Relaxed structures from a DFT study of an O vacancy near the interface of amorphous HfO2 on amorphous In3GaZn2O8

They can include metastable forms and reference structures, such as a clean host or a free molecule. Learned potentials proposed many of the starting structures, and made any amorphous part.

A reaction's end (Ga10H2Hf40In30O159Zn20), relaxed in r2SCAN:
261
Lattice="11 0 0 0 11 0 0 0 26.6804" pbc="T T T"
O 4.358 5.707 0.331
In 1.742 9.248 0.309
O 5.09 10.959 0.492
Ga 0.825 4.073 0.747
O 3.496 8.234 0.721
O 10.481 5.361 0.872
In 9.609 1.819 0.957
Zn 5.069 1.833 1.079
O 0.438 7.732 1.112
O 6.988 5.269 1.42
Zn 6.908 7.368 1.436
O 8.86 7.323 1.545
O 7.429 9.647 1.478
In 9.63 9.365 1.815
O 0.546 2.602 1.883
O 0.712 10.168 1.925
O 1.932 5.019 2.005
In 4.854 9.486 1.983
In 1.821 0.945 2.122
In 3.672 6.464 2.119
In 8.875 5.253 2.32
Zn 7.248 0.359 2.385
O 3.549 2.147 2.385
Ga 0.755 6.446 2.43
O 9.254 0.382 2.475
O 6.386 2.214 2.527
Zn 5.938 4.082 2.495
O 9.11 3.183 2.725
O 5.397 7.58 2.753
O 3.138 10.39 2.962
Zn 3.021 3.758 3.338
O 2.146 7.31 3.315
O 4.586 4.987 3.483
O 5.792 10.648 3.567
O 10.522 5.857 3.658
Zn 4.313 0.884 3.775
In 1.58 9.216 3.797
Zn 7.763 2.414 3.948
O 10.293 9.042 3.898
In 10.956 3.421 3.953
O 0.713 1.284 4.197
O 7.882 5.606 4.21
In 9.989 0.095 4.525
In 5.773 6.561 4.663
In 9.257 7.348 4.701
O 8.029 0.658 4.913
O 1.844 3.81 4.87
O 7.289 8.052 4.922
O 3.548 1.393 5.415
In 6.658 9.905 5.359
O 7.036 3.078 5.635
O 9.771 3.671 5.637
Ga 8.066 4.643 5.832
O 3.885 6.875 5.758
O 1.905 9.148 5.859
In 1.574 1.448 6.162
In 2.601 5.25 6.204
O 6.302 5.457 6.349
O 4.767 9.703 6.413
O 10.775 0.108 6.508
O 9.895 8.001 6.571
Ga 3.428 8.414 6.634
Ga 4.256 0.442 6.822
Zn 5.468 3.57 6.806
In 7.637 1.43 6.901
Zn 0.335 9.218 6.976
O 7.513 10.364 7.219
O 5.577 1.564 7.404
O 8.788 5.367 7.43
O 0.99 5.589 7.434
O 3.772 4.141 7.474
In 10.543 4.039 7.647
O 2.731 0.46 7.834
O 0.844 2.365 7.937
Ga 9.112 7.117 7.931
O 9.072 2.326 8.057
Zn 6.449 6.045 8.14
In 10.343 0.598 8.527
O 2.978 8.103 8.464
O 6.342 4.058 8.76
O 7.515 7.598 8.764
O 0.543 9.758 8.898
Zn 1.368 6.69 8.976
In 7.022 9.712 9.096
Zn 2.145 2.095 9.343
O 10.361 7.027 9.294
Zn 5.4 1.336 9.381
In 2.657 10.017 9.398
In 4.345 4.477 9.479
O 4.904 10.411 9.629
O 7.264 1.166 9.73
In 8.017 3.301 9.68
O 5.306 6.427 9.746
O 9.075 10.009 9.735
O 10.003 4.261 9.811
O 4.012 2.489 9.933
O 2.671 5.624 10.177
Ga 10.519 8.779 10.268
O 10.397 1.23 10.488
In 3.682 7.421 10.586
O 2.307 0.556 10.727
Ga 9.73 5.917 10.787
O 1.277 7.839 10.774
In 6.934 7.115 11.034
O 7.909 5.279 11.113
In 8.532 0.509 11.239
O 1.639 3.036 11.183
O 6.604 9.16 11.191
O 9.117 7.653 11.353
In 10.594 3.049 11.567
O 3.455 9.181 11.649
Ga 5.08 10.171 11.579
Zn 0.738 0.375 11.77
O 8.475 2.674 11.783
In 3.551 1.963 11.951
In 2.05 4.865 12.051
O 10.816 9.682 12.059
O 4.031 4.067 12.217
O 10.773 5.23 12.227
O 5.44 0.931 12.275
O 5.149 6.842 12.462
Zn 7.682 4.114 12.642
In 1.391 8.39 12.787
O 10.839 1.503 13.097
In 9.108 8.77 13.118
O 8.138 10.724 13.103
Ga 4.884 5.229 13.296
O 2.191 6.483 13.479
O 2.608 1.013 13.581
O 5.165 9.907 13.703
O 6.437 4.424 13.922
O 7.566 7.664 13.912
Zn 5.711 8.076 13.89
O 1.226 3.935 13.969
O 10.672 7.611 13.963
Hf 6.338 0.454 14.224
Hf 0.14 5.697 14.289
Zn 3.35 10.392 14.34
Zn 9.723 0.672 14.533
Hf 1.169 2.043 14.645
O 2.229 8.797 14.74
O 4.191 5.307 15.046
O 5.185 1.976 15.104
O 9.363 5.188 15.108
O 8.051 0.515 15.412
Zn 7.898 6.572 15.39
Hf 3.06 7.01 15.434
O 0.439 10.982 15.373
O 10.337 2.406 15.504
O 4.858 7.976 15.668
Hf 5.696 3.938 15.833
O 1.281 6.071 15.998
O 2.41 2.367 16.232
O 5.852 10.791 16.2
O 3.114 10.739 16.3
O 7.391 2.85 16.42
Hf 9.241 3.677 16.508
O 6.695 5.53 16.507
Hf 1.328 9.829 16.652
Hf 4.309 1.215 16.868
H 9.969 6.583 16.972
O 7.679 7.954 16.97
Hf 5.817 8.933 17.174
Hf 7.74 0.905 17.328
O 4.547 3.449 17.392
O 2.6 7.832 17.39
O 10.886 8.404 17.412
H 9.715 6.067 17.486
O 0.12 4.109 17.552
O 9.457 10.733 17.678
Hf 2.017 3.336 17.911
Hf 0.875 6.631 17.932
O 8.69 4.786 18.135
O 9.226 2.144 18.202
O 5.909 1.291 18.327
Hf 9.036 8.834 18.317
Hf 7.043 6.059 18.426
O 5.37 7.433 18.486
O 4.518 9.912 18.519
O 7.223 10.03 18.507
O 1.272 10.754 18.47
O 3.33 1.866 18.682
O 2.221 5.173 18.798
O 0.869 2.2 19.141
Hf 10.477 0.595 19.241
Hf 10.094 3.727 19.445
O 5.986 4.801 19.379
Hf 3.668 8.187 19.441
Hf 5.206 2.999 19.487
O 8.381 7.235 19.493
O 10.729 5.893 19.555
O 1.521 7.703 19.747
O 10.037 9.494 19.974
Hf 5.9 10.729 20.041
Hf 2.482 0.699 20.127
O 6.821 2.428 20.497
O 4.506 1.055 20.736
O 9.807 1.985 20.687
O 8.678 4.54 20.655
O 3.644 6.598 20.713
O 2.703 9.728 20.733
Hf 1.558 5.749 20.755
O 5.08 9.065 20.923
O 0.607 0.201 21.02
O 0.465 4.012 21.084
O 4.252 3.704 21.154
Hf 9.313 6.355 21.173
Hf 0.692 9.096 21.227
O 7.35 10.648 21.364
O 2.272 1.939 21.745
O 0.136 6.984 21.901
Hf 7.529 3.471 21.981
Hf 0.273 2.135 22.136
O 8.042 7.61 22.093
Hf 4.434 5.501 22.27
O 6.438 5.184 22.383
O 2.285 5.632 22.608
Hf 3.914 9.132 22.635
Hf 4.145 2.157 22.678
Hf 8.214 9.528 22.672
O 1.975 8.573 22.827
O 10.236 9.392 22.789
O 8.887 5.346 23.043
O 4.177 0.038 23.114
O 6.208 2.352 23.212
O 8.952 2.596 23.242
O 4.834 7.364 23.277
O 4.063 4.047 23.644
O 0.592 0.673 23.735
O 0.466 3.255 23.825
Hf 7.278 6.58 23.818
Hf 1.369 6.89 23.89
O 8.636 10.92 24.223
O 7.283 8.645 24.258
O 3.225 1.844 24.57
Hf 9.747 4.202 24.552
Hf 7.536 1.684 24.659
Hf 10.509 10.235 24.722
O 3.785 9.182 24.846
O 6.14 0.182 24.895
O 10.947 5.901 24.902
O 5.773 5.778 24.995
O 2.818 6.305 25.079
O 0.602 8.498 25.249
Hf 4.127 0.112 25.274
Hf 1.183 1.867 25.304
O 8.027 3.513 25.424
O 8.434 6.237 25.459
Hf 3.862 4.283 25.619
Hf 4.513 7.365 25.62
Hf 7.276 9.898 26.099
O 10.846 0.535 26.215
O 10.584 3.088 26.172
O 9.285 9.137 26.202
O 5.296 3.1 26.334
O 2.154 3.51 26.278
Zn 6.748 4.639 26.311
Hf 10.037 7.104 26.365
O 2.386 0.286 26.477
O 6.079 8.257 26.548
O 7.941 0.959 26.596

A reaction's end (Ga10H2Hf40In30O159Zn20), relaxed in r2SCAN:
261
Lattice="11 0 0 0 11 0 0 0 26.6804" pbc="T T T"
O 4.379 5.73 0.329
In 1.742 9.247 0.276
O 5.084 10.996 0.514
Ga 0.852 4.075 0.742
O 3.494 8.254 0.727
In 9.636 1.829 0.95
O 10.523 5.387 0.914
Zn 5.077 1.864 1.079
O 0.422 7.774 1.127
O 7.014 5.291 1.427
Zn 6.918 7.384 1.432
O 7.437 9.649 1.482
O 8.867 7.333 1.582
In 9.633 9.383 1.798
O 0.592 2.608 1.914
O 0.719 10.196 1.92
In 1.882 0.944 2.008
O 1.954 5.04 1.986
In 4.871 9.499 1.964
In 3.671 6.494 2.102
Zn 7.235 0.405 2.285
In 8.893 5.256 2.334
O 3.577 2.151 2.412
Ga 0.746 6.447 2.409
O 9.251 0.4 2.481
O 6.428 2.26 2.511
Zn 5.939 4.11 2.464
O 9.145 3.189 2.753
O 5.394 7.6 2.764
O 3.139 10.399 2.952
Zn 3.033 3.787 3.3
O 2.134 7.324 3.297
O 4.604 5.01 3.469
O 5.798 10.695 3.545
O 10.521 5.903 3.668
In 1.563 9.229 3.741
Zn 4.269 0.86 3.82
O 10.282 9.074 3.895
Zn 7.763 2.417 3.963
In 10.99 3.389 3.974
O 0.698 1.274 4.248
O 7.893 5.618 4.224
In 9.961 0.114 4.522
In 5.766 6.573 4.665
In 9.245 7.363 4.674
O 1.86 3.902 4.805
O 8.02 0.675 4.941
O 7.285 8.082 4.884
In 6.643 9.931 5.332
O 3.509 1.352 5.466
O 9.781 3.646 5.631
O 7.044 3.08 5.66
O 3.851 6.893 5.724
Ga 8.073 4.64 5.837
O 1.864 9.209 5.804
In 1.545 1.258 6.214
In 2.606 5.246 6.222
O 6.303 5.479 6.346
O 4.743 9.701 6.348
O 10.696 0.058 6.52
O 9.889 7.968 6.546
Ga 3.381 8.439 6.594
Ga 4.25 0.414 6.884
Zn 5.482 3.572 6.851
In 7.623 1.426 6.954
Zn 0.316 9.187 6.982
O 7.468 10.353 7.206
O 5.562 1.563 7.408
O 8.805 5.347 7.411
O 0.986 5.56 7.432
O 3.803 4.191 7.497
In 10.545 4.002 7.662
O 2.708 0.339 7.858
O 0.841 2.305 7.909
Ga 9.117 7.089 7.924
O 9.069 2.32 8.078
Zn 6.411 6.038 8.152
O 2.921 8.091 8.382
In 10.313 0.577 8.563
O 7.517 7.574 8.732
O 6.339 4.051 8.772
O 0.511 9.746 8.875
Zn 1.394 6.719 8.955
In 7.021 9.684 9.099
O 10.381 7.03 9.269
Zn 5.41 1.313 9.425
Zn 2.094 2.024 9.365
In 4.333 4.438 9.549
In 2.63 9.912 9.485
O 4.941 10.387 9.572
O 7.278 1.169 9.709
O 9.058 10.027 9.722
In 8.004 3.333 9.753
O 10.006 4.251 9.779
O 5.3 6.4 9.763
O 3.977 2.433 9.886
O 2.65 5.646 10.148
Ga 10.499 8.788 10.274
O 10.422 1.215 10.512
O 2.272 0.51 10.741
In 3.717 7.331 10.746
Ga 9.75 5.913 10.763
O 1.29 7.922 10.755
O 1.621 3.01 11.118
O 7.952 5.261 11.14
In 6.953 7.064 11.057
O 6.593 9.092 11.149
In 8.539 0.558 11.26
O 9.127 7.661 11.322
O 3.488 9.18 11.545
In 10.591 3.045 11.602
Ga 5.106 10.141 11.564
O 8.475 2.696 11.769
Zn 0.74 0.379 11.868
In 3.519 1.947 11.943
O 4.021 4.089 12.044
In 2.014 4.846 12.017
O 10.835 5.242 12.141
O 10.779 9.687 12.063
O 5.392 0.901 12.223
O 5.184 6.81 12.466
In 1.276 8.318 12.827
Zn 8.012 4.235 12.883
O 8.046 10.679 13.038
In 9.075 8.767 13.115
O 10.761 1.5 13.155
Ga 4.909 5.141 13.228
O 2.241 6.475 13.397
O 2.543 1.013 13.572
O 5.154 9.857 13.65
O 1.243 3.871 13.826
O 6.342 4.157 13.757
O 7.605 7.604 13.952
O 10.607 7.568 13.959
Zn 5.762 8.027 13.953
Hf 6.324 0.409 14.218
Hf 0.043 5.58 14.316
Zn 3.335 10.392 14.333
O 9.142 4.697 14.37
Zn 9.744 0.599 14.655
Hf 1.115 2.062 14.694
O 2.25 8.772 14.686
O 4.252 5.296 14.975
O 5.183 1.937 15.062
O 0.458 10.864 15.328
O 8.036 0.361 15.404
Zn 8.268 6.633 15.45
Hf 3.087 6.968 15.357
O 10.342 2.226 15.729
Hf 5.833 3.907 15.738
H 0.007 4.393 15.651
O 4.856 7.974 15.676
O 1.377 6.061 15.956
O 5.779 10.756 16.15
O 2.402 2.419 16.23
H 9.759 6.162 16.156
O 7.51 2.823 16.3
Hf 9.382 3.864 16.34
O 3.072 10.766 16.29
O 6.863 5.513 16.351
Hf 1.352 9.758 16.655
Hf 4.335 1.229 16.827
O 7.663 7.963 16.993
Hf 5.825 8.935 17.17
Hf 7.818 0.973 17.301
O 4.653 3.411 17.313
O 2.566 7.85 17.367
O 10.818 8.27 17.396
O 0.159 4.165 17.677
O 9.509 10.71 17.656
Hf 2.026 3.335 17.936
Hf 0.85 6.561 17.861
O 8.69 4.711 18.104
O 5.961 1.301 18.284
O 9.222 2.099 18.3
Hf 7.115 6.03 18.305
Hf 9.037 8.826 18.305
O 5.35 7.411 18.443
O 4.516 9.918 18.525
O 7.241 10.054 18.491
O 1.285 10.684 18.475
O 3.37 1.89 18.672
O 2.265 5.18 18.806
O 0.898 2.142 19.138
Hf 10.484 0.574 19.243
O 6.016 4.81 19.295
Hf 5.248 3.015 19.42
Hf 10.045 3.703 19.422
Hf 3.667 8.163 19.385
O 8.367 7.213 19.47
O 10.712 5.906 19.553
O 1.514 7.69 19.728
O 10.032 9.477 19.989
Hf 5.93 10.728 20.014
Hf 2.509 0.671 20.078
O 6.829 2.43 20.493
O 4.527 1.041 20.718
O 9.827 1.962 20.731
O 8.681 4.543 20.678
Hf 1.549 5.755 20.722
O 3.646 6.62 20.724
O 2.726 9.703 20.729
O 5.114 9.065 20.912
O 0.645 0.184 21.016
O 4.305 3.707 21.132
O 0.486 4 21.057
Hf 9.312 6.368 21.128
Hf 0.712 9.081 21.197
O 7.362 10.665 21.372
O 2.312 1.93 21.708
O 0.131 6.986 21.91
Hf 7.521 3.469 21.973
Hf 0.328 2.141 22.088
O 8.044 7.623 22.089
Hf 4.434 5.491 22.236
O 6.442 5.192 22.381
Hf 4.166 2.145 22.638
O 2.285 5.622 22.593
Hf 3.929 9.13 22.586
Hf 8.222 9.536 22.663
O 1.983 8.568 22.825
O 10.24 9.407 22.796
O 4.21 0.029 23.11
O 8.892 5.366 23.066
O 6.212 2.356 23.238
O 8.916 2.612 23.279
O 4.84 7.371 23.288
O 4.064 4.041 23.63
O 0.618 0.669 23.732
O 0.454 3.248 23.82
Hf 7.286 6.586 23.796
Hf 1.371 6.883 23.853
O 7.297 8.648 24.269
O 8.632 10.924 24.255
Hf 9.743 4.207 24.54
O 3.225 1.828 24.551
Hf 7.537 1.708 24.676
Hf 10.521 10.249 24.698
O 6.147 0.188 24.922
O 10.954 5.906 24.916
O 3.766 9.194 24.858
O 5.782 5.784 24.993
O 2.825 6.309 25.076
O 0.602 8.504 25.248
Hf 4.14 0.116 25.258
Hf 1.193 1.889 25.273
O 8.066 3.507 25.494
O 8.428 6.255 25.485
Hf 3.883 4.306 25.599
Hf 4.516 7.378 25.588
Hf 7.296 9.892 26.082
O 10.861 0.561 26.21
O 10.618 3.12 26.199
O 9.304 9.146 26.223
O 5.314 3.129 26.343
O 2.191 3.504 26.285
Zn 6.776 4.679 26.304
Hf 10.045 7.109 26.359
O 2.403 0.305 26.516
O 7.943 0.959 26.641
O 6.064 8.284 26.566

A reaction's end (Ga10H2Hf40In30O159Zn20), relaxed in r2SCAN:
261
Lattice="11 0 0 0 11 0 0 0 26.6804" pbc="T T T"
O 4.358 5.707 0.331
In 1.742 9.248 0.309
O 5.09 10.959 0.492
Ga 0.824 4.072 0.747
O 3.496 8.234 0.721
O 10.48 5.36 0.872
In 9.609 1.819 0.957
Zn 5.069 1.833 1.079
O 0.438 7.731 1.112
O 6.987 5.268 1.42
Zn 6.908 7.368 1.436
O 8.86 7.322 1.545
O 7.429 9.647 1.478
In 9.63 9.365 1.815
O 0.545 2.601 1.883
O 0.712 10.168 1.925
O 1.932 5.018 2.005
In 4.854 9.485 1.983
In 1.821 0.944 2.122
In 3.671 6.463 2.119
In 8.875 5.252 2.32
Zn 7.248 0.359 2.385
O 3.549 2.147 2.384
Ga 0.755 6.445 2.43
O 9.254 0.382 2.475
O 6.385 2.213 2.528
Zn 5.938 4.082 2.496
O 9.109 3.183 2.725
O 5.397 7.58 2.753
O 3.137 10.39 2.961
Zn 3.021 3.758 3.338
O 2.146 7.31 3.315
O 4.585 4.986 3.483
O 5.792 10.647 3.567
O 10.522 5.857 3.658
Zn 4.313 0.884 3.774
In 1.58 9.215 3.796
Zn 7.763 2.414 3.948
O 10.293 9.041 3.898
In 10.955 3.42 3.953
O 0.713 1.284 4.196
O 7.882 5.606 4.209
In 9.989 0.095 4.525
In 5.773 6.56 4.663
In 9.257 7.348 4.701
O 8.029 0.658 4.913
O 1.843 3.809 4.87
O 7.289 8.052 4.922
O 3.548 1.394 5.414
In 6.658 9.905 5.359
O 7.037 3.078 5.635
O 9.771 3.671 5.637
Ga 8.066 4.643 5.832
O 3.885 6.875 5.758
O 1.905 9.148 5.859
In 1.574 1.45 6.161
In 2.601 5.25 6.204
O 6.302 5.457 6.349
O 4.767 9.703 6.413
O 10.776 0.108 6.508
O 9.895 8.001 6.571
Ga 3.428 8.414 6.634
Ga 4.256 0.442 6.822
Zn 5.468 3.57 6.806
In 7.637 1.43 6.902
Zn 0.335 9.219 6.975
O 7.513 10.364 7.219
O 5.577 1.564 7.404
O 8.788 5.367 7.43
O 0.99 5.59 7.434
O 3.772 4.141 7.474
In 10.543 4.04 7.647
O 2.731 0.46 7.833
O 0.844 2.366 7.937
Ga 9.112 7.117 7.931
O 9.072 2.327 8.057
Zn 6.449 6.046 8.14
In 10.344 0.599 8.527
O 2.979 8.103 8.464
O 6.342 4.059 8.759
O 7.515 7.598 8.764
O 0.543 9.758 8.898
Zn 1.369 6.69 8.976
In 7.023 9.713 9.097
Zn 2.145 2.096 9.343
O 10.361 7.028 9.294
Zn 5.4 1.336 9.381
In 2.658 10.017 9.398
In 4.345 4.478 9.479
O 4.905 10.412 9.629
O 7.264 1.166 9.73
In 8.017 3.302 9.68
O 5.306 6.428 9.746
O 9.075 10.01 9.735
O 10.003 4.262 9.811
O 4.013 2.49 9.933
O 2.671 5.624 10.177
Ga 10.519 8.779 10.268
O 10.398 1.23 10.488
In 3.682 7.421 10.586
O 2.307 0.556 10.726
Ga 9.73 5.917 10.787
O 1.277 7.839 10.774
In 6.935 7.116 11.034
O 7.909 5.279 11.113
In 8.532 0.51 11.239
O 1.639 3.036 11.182
O 6.605 9.16 11.191
O 9.117 7.653 11.353
In 10.595 3.049 11.567
O 3.455 9.182 11.649
Ga 5.08 10.171 11.579
Zn 0.738 0.375 11.77
O 8.476 2.674 11.783
In 3.551 1.963 11.951
In 2.05 4.865 12.051
O 10.816 9.682 12.059
O 4.031 4.067 12.218
O 10.773 5.23 12.227
O 5.441 0.931 12.275
O 5.149 6.843 12.462
Zn 7.682 4.114 12.642
In 1.391 8.391 12.787
O 10.839 1.503 13.096
In 9.108 8.77 13.118
O 8.139 10.725 13.103
Ga 4.884 5.229 13.296
O 2.191 6.483 13.479
O 2.608 1.013 13.581
O 5.165 9.908 13.703
O 6.437 4.425 13.922
O 7.566 7.664 13.912
Zn 5.712 8.076 13.89
O 1.226 3.935 13.969
O 10.672 7.611 13.963
Hf 6.339 0.455 14.224
Hf 0.141 5.697 14.289
Zn 3.35 10.392 14.34
Zn 9.723 0.672 14.532
Hf 1.17 2.043 14.645
O 2.229 8.797 14.74
O 4.191 5.307 15.046
O 5.185 1.976 15.104
O 9.363 5.188 15.108
O 8.052 0.515 15.412
Zn 7.898 6.572 15.39
Hf 3.06 7.01 15.434
O 0.439 10.982 15.373
O 10.337 2.406 15.504
O 4.858 7.976 15.668
Hf 5.696 3.938 15.833
O 1.281 6.071 15.998
O 2.41 2.367 16.232
O 5.852 10.791 16.2
O 3.114 10.739 16.3
O 7.391 2.85 16.42
Hf 9.242 3.677 16.508
O 6.695 5.53 16.507
Hf 1.328 9.829 16.653
Hf 4.309 1.215 16.868
H 9.969 6.584 16.973
O 7.679 7.954 16.97
Hf 5.817 8.933 17.174
Hf 7.74 0.905 17.329
O 4.548 3.449 17.392
O 2.6 7.832 17.39
O 10.887 8.405 17.412
H 9.714 6.067 17.486
O 0.12 4.109 17.552
O 9.457 10.733 17.678
Hf 2.017 3.336 17.911
Hf 0.875 6.631 17.932
O 8.691 4.786 18.134
O 9.226 2.144 18.202
O 5.909 1.291 18.327
Hf 9.036 8.834 18.317
Hf 7.043 6.059 18.426
O 5.37 7.433 18.486
O 4.518 9.912 18.519
O 7.223 10.03 18.508
O 1.272 10.754 18.47
O 3.33 1.866 18.683
O 2.221 5.173 18.798
O 0.869 2.2 19.141
Hf 10.477 0.595 19.241
Hf 10.094 3.727 19.445
O 5.986 4.801 19.379
Hf 3.668 8.187 19.441
Hf 5.206 2.999 19.487
O 8.381 7.235 19.493
O 10.729 5.892 19.555
O 1.521 7.703 19.747
O 10.037 9.494 19.974
Hf 5.9 10.729 20.041
Hf 2.482 0.699 20.127
O 6.821 2.427 20.497
O 4.506 1.055 20.736
O 9.807 1.985 20.687
O 8.678 4.54 20.654
O 3.644 6.597 20.713
O 2.703 9.728 20.733
Hf 1.558 5.749 20.755
O 5.08 9.065 20.923
O 0.607 0.2 21.02
O 0.465 4.011 21.084
O 4.252 3.704 21.154
Hf 9.313 6.354 21.173
Hf 0.692 9.096 21.227
O 7.35 10.648 21.364
O 2.272 1.939 21.745
O 0.136 6.984 21.901
Hf 7.529 3.471 21.981
Hf 0.273 2.135 22.136
O 8.042 7.61 22.093
Hf 4.433 5.501 22.27
O 6.438 5.184 22.383
O 2.285 5.632 22.608
Hf 3.913 9.132 22.635
Hf 4.145 2.157 22.678
Hf 8.213 9.528 22.672
O 1.975 8.573 22.827
O 10.235 9.391 22.789
O 8.887 5.345 23.042
O 4.176 0.038 23.115
O 6.208 2.352 23.212
O 8.952 2.595 23.242
O 4.834 7.364 23.277
O 4.063 4.047 23.644
O 0.591 0.672 23.735
O 0.466 3.254 23.825
Hf 7.278 6.58 23.818
Hf 1.368 6.89 23.89
O 8.636 10.92 24.224
O 7.283 8.644 24.258
O 3.225 1.844 24.57
Hf 9.747 4.202 24.552
Hf 7.536 1.684 24.659
Hf 10.509 10.234 24.722
O 3.785 9.181 24.846
O 6.14 0.182 24.895
O 10.947 5.901 24.902
O 5.773 5.778 24.995
O 2.818 6.305 25.08
O 0.602 8.498 25.249
Hf 4.127 0.112 25.274
Hf 1.183 1.866 25.303
O 8.026 3.513 25.424
O 8.434 6.237 25.459
Hf 3.862 4.283 25.619
Hf 4.513 7.364 25.62
Hf 7.275 9.897 26.099
O 10.845 0.535 26.215
O 10.584 3.088 26.172
O 9.284 9.136 26.202
O 5.296 3.1 26.334
O 2.154 3.51 26.278
Zn 6.748 4.639 26.311
Hf 10.036 7.104 26.365
O 2.386 0.286 26.477
O 6.079 8.257 26.548
O 7.94 0.959 26.596
